Relaxed structures from a DFT study of the reaction O-H* + Mo(NtBu)2(NMe2)2 → O-Mo(NtBu)(NHtBu)(NMe2)2* (addition across a double bond) on α-cristobalite SiO2(101) with 4.9 single silanols per nm²

They can include metastable forms and reference structures, such as a clean host or a free molecule. Learned potentials proposed many of the starting structures, and made any amorphous part.

A slab (C12H46MoN4O64Si32), relaxed in r2SCAN+rVV10 with the first 40 atoms held:
159
Lattice="12.8567 0 0 -2.0524 12.6918 0 0 0 30" pbc="T T F"
H 7.08 2.814 6
H 3.353 5.987 6
H -0.375 9.16 6
H 8.755 12.333 6
H 1.73 0.184 6.474
H 10.859 3.357 6.474
H 7.132 6.53 6.474
H 3.405 9.703 6.474
O 5.86 1.102 7.332
O 2.133 4.275 7.332
O 11.262 7.448 7.332
O 7.535 10.621 7.332
Si 6.589 2.542 7.355
Si 2.862 5.715 7.355
Si -0.866 8.888 7.355
Si 8.264 12.061 7.355
Si 2.254 0.295 7.843
O 9.267 0.518 7.774
Si 11.383 3.467 7.843
O 5.539 3.691 7.774
Si 7.656 6.64 7.843
O 1.812 6.864 7.774
Si 3.929 9.813 7.843
O 10.941 10.037 7.774
O 0 2.816 7.898
O 9.129 5.989 7.898
O 5.402 9.162 7.898
O 1.675 12.335 7.898
Si 5.232 0.017 8.345
O 2.383 1.84 8.29
Si 1.505 3.19 8.345
O 11.512 5.013 8.29
Si 10.634 6.363 8.345
O 7.785 8.186 8.29
Si 6.907 9.536 8.345
O 4.058 11.358 8.29
O 7.806 2.577 8.414
O 4.078 5.75 8.414
O 0.351 8.923 8.414
O 9.481 12.096 8.414
Si 10.779 11.239 8.843
Si 9.112 1.722 8.856
O 10.406 2.684 8.862
Si 5.374 4.889 8.863
O 6.679 5.845 8.863
Si 1.652 8.068 8.854
O 2.955 9.021 8.863
O -0.774 12.19 8.866
O 5.214 0.616 9.846
O 1.504 3.875 9.794
O 10.658 6.997 9.828
O 6.942 10.176 9.821
O 10.547 10.644 10.324
O 8.989 1.159 10.37
O 5.175 4.333 10.369
O 1.466 7.526 10.367
O 0.105 2.2 11.247
Si 0.861 3.638 11.247
O 9.149 5.346 11.221
Si 9.951 6.751 11.249
O 5.418 8.527 11.198
Si 6.222 9.934 11.234
Si 4.549 0.471 11.317
O 1.666 11.768 11.385
O 5.219 11.158 11.537
O 3.601 1.73 11.614
O -0.201 4.827 11.562
O 8.924 7.962 11.554
Si 9.428 1.391 11.917
Si 5.595 4.541 11.923
Si 1.891 7.761 11.911
Si 11.021 10.864 11.85
O -0.386 10.21 12.099
O 7.081 3.953 12.183
O 3.359 7.16 12.214
O -1.696 12.422 12.222
O 10.909 0.857 12.268
O 9.461 2.959 12.3
O 2.031 3.742 12.333
O 5.729 6.123 12.269
O 1.996 9.32 12.318
O 5.763 0.443 12.405
Si 12.492 1.167 12.413
Si 8.626 4.333 12.382
O 11.082 6.77 12.411
Si 4.92 7.509 12.366
O 7.358 9.926 12.39
Si 1.124 10.683 12.462
Si -0.422 5.929 12.724
Si 8.693 9.073 12.704
Si 5.037 12.266 12.705
O 8.365 0.564 12.815
Si 3.262 2.78 12.843
O 0.815 6.966 12.83
O 9.945 10.091 12.793
O 4.567 3.789 12.903
O 8.873 5.062 13.83
O 5.208 8.243 13.805
O 0.05 1.794 13.854
O 1.254 11.288 13.943
H 1.037 1.887 13.994
H 9.787 5.015 14.145
H 6.136 8.249 14.081
O 8.401 8.327 14.13
H 4.869 10.524 14.082
O 4.846 11.489 14.132
O 2.819 2.061 14.168
O -0.722 5.195 14.152
H 8.652 7.395 14.183
H -0.305 4.336 14.29
H -1.3 8.836 14.361
H 5.87 2.501 14.805
H 2.912 8.606 14.779
H 3.038 12.524 14.833
H 3.931 1.002 14.919
H 7.055 1.197 15.016
H 10.046 10.8 14.997
H -1.898 12.267 15.301
H 1.559 7.644 15.392
C -1.075 9.043 15.414
N 4.487 0.319 15.495
C 6.384 1.877 15.539
C 2.544 8.04 15.632
N -0.839 10.453 15.637
C 10.797 11.244 15.649
H -0.202 8.461 15.694
H 3.221 7.199 15.794
Mo 0.868 11.379 15.861
H 1.8 1.405 15.986
H 10.922 8.704 16.007
H 6.999 2.526 16.167
C 5.381 1.108 16.405
H 4.444 9.82 16.442
H 3.93 2.707 16.555
N 1.777 10.136 16.587
H 10.391 11.288 16.669
H 4.662 12.137 16.764
C 2.518 8.923 16.881
C 1.558 1.063 16.996
H 0.472 0.95 17.085
C 4.564 2.108 17.212
C 6.116 0.155 17.336
C 3.948 9.311 17.269
N 0.184 12.508 17.304
H 4.506 8.404 17.503
H 1.87 1.851 17.69
H 5.243 2.776 17.744
H 0.786 7.986 17.798
H 6.784 0.715 17.994
H 3.944 1.603 17.951
C 1.822 8.216 18.047
H 3.354 12.293 17.954
H 3.956 9.966 18.14
H 2.342 7.281 18.262
C 0.126 12.162 18.708
H 1.838 8.837 18.944
H 0.663 11.236 18.897
H -0.916 12.034 19.03
H 2.614 0.269 19.323

A slab (C12H46MoN4O64Si32), relaxed in r2SCAN+rVV10 with the first 40 atoms held:
159
Lattice="12.8567 0 0 -2.0524 12.6918 0 0 0 30" pbc="T T F"
H 7.08 2.814 6
H 3.353 5.987 6
H -0.375 9.16 6
H 8.755 12.333 6
H 1.73 0.184 6.474
H 10.859 3.357 6.474
H 7.132 6.53 6.474
H 3.405 9.703 6.474
O 5.86 1.102 7.332
O 2.133 4.275 7.332
O 11.262 7.448 7.332
O 7.535 10.621 7.332
Si 6.589 2.542 7.355
Si 2.862 5.715 7.355
Si -0.866 8.888 7.355
Si 8.264 12.061 7.355
Si 2.254 0.295 7.843
O 9.267 0.518 7.774
Si 11.383 3.467 7.843
O 5.539 3.691 7.774
Si 7.656 6.64 7.843
O 1.812 6.864 7.774
Si 3.929 9.813 7.843
O 10.941 10.037 7.774
O 0 2.816 7.898
O 9.129 5.989 7.898
O 5.402 9.162 7.898
O 1.675 12.335 7.898
Si 5.232 0.017 8.345
O 2.383 1.84 8.29
Si 1.505 3.19 8.345
O 11.512 5.013 8.29
Si 10.634 6.363 8.345
O 7.785 8.186 8.29
Si 6.907 9.536 8.345
O 4.058 11.358 8.29
O 7.806 2.577 8.414
O 4.078 5.75 8.414
O 0.351 8.923 8.414
O 9.481 12.096 8.414
Si 10.779 11.24 8.846
Si 9.111 1.722 8.856
O 10.406 2.683 8.862
Si 5.374 4.889 8.862
O 6.679 5.846 8.862
Si 1.651 8.066 8.852
O 2.953 9.021 8.864
O -0.772 12.189 8.866
O 1.513 3.891 9.784
O 10.662 7 9.826
O 6.937 10.181 9.822
O 5.211 0.604 9.85
O 10.554 10.666 10.338
O 8.981 1.162 10.37
O 5.18 4.323 10.365
O 1.457 7.504 10.356
O 0.128 2.191 11.21
Si 0.867 3.638 11.23
O 9.142 5.369 11.228
O 5.425 8.538 11.202
Si 6.232 9.944 11.245
Si 4.567 0.475 11.331
Si 9.963 6.763 11.253
O -0.213 4.809 11.548
O 1.703 11.765 11.452
O 3.608 1.731 11.614
O 8.959 7.989 11.565
O 5.235 11.169 11.57
Si 9.437 1.404 11.91
Si 5.606 4.538 11.917
Si 1.901 7.723 11.896
Si 11.038 10.887 11.863
O -0.37 10.23 12.1
O 10.921 0.866 12.24
O 7.09 3.946 12.182
O 5.753 6.122 12.246
O 3.374 7.126 12.174
O -1.676 12.443 12.248
O 9.48 2.975 12.284
O 2.036 3.753 12.314
Si 4.927 7.498 12.35
O 2.001 9.279 12.303
O 5.791 0.481 12.406
Si 12.499 1.186 12.393
Si 8.632 4.34 12.38
O 11.101 6.766 12.408
O 7.374 9.931 12.395
Si 1.151 10.649 12.487
Si -0.416 5.903 12.719
Si 8.719 9.097 12.718
Si 5.055 12.293 12.725
O 8.386 0.586 12.83
Si 3.263 2.791 12.832
O 0.84 6.92 12.826
O 9.962 10.125 12.817
O 4.571 3.796 12.899
O 0.035 1.866 13.819
O 8.88 5.059 13.833
O 5.188 8.214 13.799
H 1.022 1.959 13.961
O 1.299 11.155 14.004
H 9.795 5.011 14.145
O -0.725 5.157 14.139
H 6.112 8.233 14.086
O 8.442 8.341 14.142
H -1.258 8.838 14.12
H 4.803 10.581 14.123
O 2.798 2.08 14.154
H -0.349 4.274 14.246
H 8.672 7.403 14.178
O 4.851 11.544 14.164
H 3.818 0.99 14.926
H 5.717 2.535 14.86
H 0.319 8.615 14.869
H 2.959 12.54 14.88
H 6.923 1.258 15.112
C -0.713 8.907 15.064
H 2.783 8.212 15.337
H 10.466 11.593 15.257
N 4.373 0.32 15.522
C 6.223 1.929 15.612
H 10.007 9.935 15.63
N -0.776 10.248 15.614
H 1.526 1.059 15.694
H -1.155 8.183 15.762
H 4.13 9.175 15.95
C 10.729 10.72 15.865
Mo 0.848 11.314 15.906
C 3.36 8.458 16.23
H 6.805 2.595 16.254
C 5.214 1.139 16.453
H 3.727 2.706 16.517
H 3.848 7.549 16.584
C 1.283 0.864 16.741
H 0.204 0.695 16.828
N 1.817 10.217 16.789
H 0.841 7.66 16.895
H 10.617 10.998 16.919
H 4.489 12.177 16.862
C 4.329 2.118 17.213
N -0.025 12.412 17.236
H 1.541 1.766 17.303
C 2.467 9.041 17.322
C 5.945 0.215 17.415
H 4.955 2.796 17.796
C 1.393 8.035 17.754
H 3.669 1.595 17.905
H 3.184 12.37 18.05
H 6.615 0.792 18.055
H 1.875 7.191 18.25
H 4.077 10.172 18.241
H 0.69 8.495 18.451
C 3.307 9.46 18.532
C -0.104 12.241 18.669
H 3.789 8.576 18.954
H 0.466 11.369 18.981
H -1.149 12.114 18.978
H 2.333 0.438 19.186
H 2.682 9.914 19.303

A slab (C12H46MoN4O64Si32), relaxed in r2SCAN+rVV10 with the first 40 atoms held:
159
Lattice="12.8567 0 0 -2.0524 12.6918 0 0 0 30" pbc="T T F"
H 7.08 2.814 6
H 3.353 5.987 6
H -0.375 9.16 6
H 8.755 12.333 6
H 1.73 0.184 6.474
H 10.859 3.357 6.474
H 7.132 6.53 6.474
H 3.405 9.703 6.474
O 5.86 1.102 7.332
O 2.133 4.275 7.332
O 11.262 7.448 7.332
O 7.535 10.621 7.332
Si 6.589 2.542 7.355
Si 2.862 5.715 7.355
Si -0.866 8.888 7.355
Si 8.264 12.061 7.355
Si 2.254 0.294 7.843
O 9.266 0.518 7.774
Si 11.383 3.467 7.843
O 5.539 3.691 7.774
Si 7.656 6.64 7.843
O 1.812 6.864 7.774
Si 3.929 9.813 7.843
O 10.942 10.037 7.774
O 0 2.816 7.898
O 9.129 5.989 7.898
O 5.402 9.162 7.898
O 1.675 12.335 7.898
Si 5.232 0.017 8.345
O 2.383 1.84 8.29
Si 1.505 3.19 8.345
O 11.512 5.013 8.29
Si 10.634 6.363 8.345
O 7.785 8.186 8.29
Si 6.907 9.536 8.345
O 4.058 11.358 8.29
O 7.806 2.577 8.414
O 4.078 5.75 8.414
O 0.351 8.923 8.414
O 9.48 12.096 8.414
Si 9.109 1.722 8.845
O 10.408 2.68 8.862
Si 5.377 4.891 8.854
O 6.679 5.847 8.864
Si 1.651 8.067 8.852
O 2.955 9.018 8.865
Si 10.778 11.238 8.853
O -0.775 12.192 8.864
O 5.27 0.63 9.832
O 1.537 3.831 9.824
O 10.665 6.999 9.825
O 6.882 10.168 9.836
O 8.939 1.142 10.337
O 10.563 10.669 10.35
O 5.188 4.311 10.352
O 1.448 7.504 10.352
O 0.104 2.13 11.22
O 9.164 5.345 11.214
Si 4.611 0.382 11.281
Si 0.868 3.558 11.26
Si 9.975 6.747 11.254
O 5.471 8.515 11.303
Si 6.241 9.945 11.304
O 1.752 11.67 11.276
O 3.584 1.605 11.564
O -0.173 4.745 11.599
O 8.972 7.962 11.588
O 5.232 11.135 11.702
Si 9.411 1.369 11.865
Si 5.651 4.513 11.89
Si 1.913 7.694 11.891
Si 11.068 10.851 11.879
O 10.88 0.758 12.137
O 7.125 3.907 12.149
O 3.379 7.062 12.126
O -0.321 10.222 12.07
O 9.53 2.941 12.234
O 5.758 6.077 12.272
O 2.036 9.247 12.317
O -1.664 12.411 12.281
O 5.752 0.426 12.417
Si 12.431 1.108 12.369
O 2.021 3.573 12.397
Si 8.672 4.3 12.357
O 11.122 6.727 12.397
Si 4.92 7.453 12.397
O 7.438 9.947 12.396
Si 1.207 10.636 12.409
Si 3.346 2.701 12.726
Si -0.403 5.874 12.737
Si 8.751 9.076 12.743
O 8.356 0.611 12.802
O 4.604 3.715 12.837
O 0.855 6.881 12.812
O 10.024 10.069 12.841
Si 5.032 12.282 12.852
O -0.189 1.812 13.826
O 8.902 4.989 13.822
O 5.058 8.075 13.895
O 1.349 11.343 13.857
H 0.723 1.767 14.148
O 3.017 1.934 14.129
H 9.816 4.971 14.14
H 3.364 1.034 14.219
O -0.725 5.145 14.162
H 8.676 7.404 14.228
H 5.942 8.34 14.177
O 8.438 8.336 14.162
H -0.411 4.238 14.259
O 4.906 11.703 14.318
H 6.143 2.302 14.47
H 1.99 10.98 14.535
H 7.069 12.009 14.741
H 2.598 7.762 14.763
H 3.648 9.821 14.846
H 7.607 1.398 14.894
H 1.094 8.701 14.863
C 6.701 1.844 15.295
H 7.835 10.529 15.347
C 1.86 8.188 15.444
C 7.401 11.494 15.632
N 3.181 10.229 15.658
N 5.891 0.868 16.007
H 7.001 2.648 15.982
H 1.381 7.363 15.976
H 8.193 12.084 16.108
H 4.357 2.272 16.188
Mo 4.416 11.7 16.308
C 2.533 9.14 16.43
H 4.296 7.897 16.541
N 6.316 11.297 16.59
H 0.714 10.258 16.746
C 4.875 1.528 16.801
H 4.132 0.816 17.156
C 3.579 8.352 17.226
C 1.465 9.731 17.34
H 7.404 9.778 17.542
H 5.313 2.052 17.665
H 3.108 7.556 17.809
C 6.879 10.708 17.794
H 0.966 8.942 17.906
H 4.12 9.006 17.91
H 1.902 10.436 18.041
N 3.997 11.681 18.005
H 7.618 11.383 18.25
H 6.107 10.479 18.518
H 6.957 1.051 19.347
H 1.624 11.971 19.302
H 4.469 0.859 19.371
C 3.809 11.872 19.424
C 2.453 12.528 19.737
H 5.907 12.353 19.784
C 6.979 0.118 19.91
H 3.069 9.871 19.874
H 4.827 10.019 19.992
C 3.882 10.532 20.172
H 2.317 12.547 20.82
H 6.83 0.343 20.968
H 3.798 10.72 21.244
